Relaxed crystal structures

SrMg2Al2N4 (Cm), relaxed in HSE06:
{"group": "Cm", "cell": {"a": 11.48, "b": 3.31, "c": 8.158, "beta": 134.58}, "sites": [["Sr", "2a", 0, 0, 0], ["Mg", "2a", 0.1795, 0, 0.5509], ["Mg", "2a", 0.6444, 0, 0.8251], ["Al", "2a", 0.3772, 0, 0.1854], ["Al", "2a", 0.8157, 0, 0.4572], ["N", "2a", 0.2661, 0, 0.8709], ["N", "2a", 0.4012, 0, 0.628], ["N", "2a", 0.5994, 0, 0.3464], ["N", "2a", 0.8007, 0, 0.211]]}

MgAlSiN3 (Cc), relaxed in HSE06:
{"group": "Cc", "cell": {"a": 9.453, "b": 5.445, "c": 4.896, "beta": 90.07}, "sites": [["Mg", "4a", 0, 0.3303, 0], ["Si", "4a", 0.1669, 0.8371, 0.0119], ["Al", "4a", 0.8302, 0.8358, 0.0148], ["N", "4a", 0.183, 0.8657, 0.3713], ["N", "4a", 0.8078, 0.8389, 0.3968], ["N", "4a", 0.0068, 0.2927, 0.4319]]}

MgSiN2 (R-3m), relaxed in HSE06:
{"group": "R-3m", "cell": {"a": 2.818, "c": 14.524}, "sites": [["Mg", "3a", 0, 0, 0], ["Si", "3b", 0, 0, 0.5], ["N", "6c", 0, 0, 0.2366]]}

MgSiN2 (I-42d), relaxed in HSE06:
{"group": "I-42d", "cell": {"a": 4.591, "c": 7.99}, "sites": [["Mg", "4a", 0, 0, 0], ["Si", "4b", 0, 0, 0.5], ["N", "8d", 0.3128, 0.25, 0.125]]}

MgAlSiN3 (P21), relaxed in HSE06:
{"group": "P2_1", "cell": {"a": 5.443, "b": 4.896, "c": 5.455, "beta": 119.92}, "sites": [["Mg", "2a", 0.3293, 0, -0.0007], ["Si", "2a", 0.0048, 0.0119, 0.3386], ["Al", "2a", 0.6698, 0.0144, 0.6656], ["N", "2a", 0.0317, 0.3714, 0.3834], ["N", "2a", 0.6803, 0.3963, 0.6319], ["N", "2a", 0.2846, 0.432, 0.982]]}

MgSiN2 (Pmc21), relaxed in HSE06:
{"group": "Pmc2_1", "cell": {"a": 3, "b": 5.633, "c": 4.988}, "sites": [["Mg", "2a", 0, 0.3292, 0], ["Si", "2b", 0.5, 0.8476, 0.012], ["N", "2a", 0, 0.3074, 0.4238], ["N", "2b", 0.5, 0.8779, 0.358]]}

CaMg2N2 (P-3m1), relaxed in HSE06:
{"group": "P-3m1", "cell": {"a": 3.527, "c": 6.051}, "sites": [["Ca", "1a", 0, 0, 0], ["Mg", "2d", "1/3", "2/3", 0.6399], ["N", "2d", "1/3", "2/3", 0.2669]]}

Mg3BN3 (P-6m2), relaxed in HSE06:
{"group": "P-6m2", "cell": {"a": 3.53, "c": 8.022}, "sites": [["B", "1a", 0, 0, 0], ["N", "2g", 0, 0, 0.1666], ["Mg", "1b", 0, 0, 0.5], ["Mg", "2h", "1/3", "2/3", 0.246], ["N", "1d", "1/3", "2/3", 0.5]]}

Mg3BN3 (P-6m2), relaxed in r2SCAN:
{"group": "P-6m2", "cell": {"a": 3.532, "c": 8.017}, "sites": [["B", "1a", 0, 0, 0], ["N", "2g", 0, 0, 0.1671], ["Mg", "1b", 0, 0, 0.5], ["Mg", "2h", "1/3", "2/3", 0.2457], ["N", "1d", "1/3", "2/3", 0.5]]}
